Relaxed crystal structures

Ti2Ru (I4/mmm), relaxed in PBEsol:
{"group": "I4/mmm", "cell": {"a": 3.052, "c": 9.521}, "sites": [["Ru", "2a", 0, 0, 0], ["Ti", "4e", 0, 0, 0.343]]}

Ti2Al (P63/mmc), relaxed in PBEsol:
{"group": "P6_3/mmc", "cell": {"a": 4.517, "c": 5.464}, "sites": [["Ti", "2a", 0, 0, 0], ["Ti", "2d", "1/3", "2/3", 0.75], ["Al", "2c", "1/3", "2/3", 0.25]]}

Ti2In (I4/mmm), relaxed in r2SCAN:
{"group": "I4/mmm", "cell": {"a": 2.888, "c": 13.5}, "sites": [["In", "2a", 0, 0, 0], ["Ti", "4e", 0, 0, 0.3299]]}

Ti2Tc (P4/mmm), relaxed in r2SCAN:
{"group": "P4/mmm", "cell": {"a": 3.116, "c": 9.666}, "sites": [["Ti", "1a", 0, 0, 0], ["Tc", "2h", 0.5, 0.5, 0.1639], ["Ti", "2g", 0, 0, 0.3087], ["Ti", "1d", 0.5, 0.5, 0.5]]}
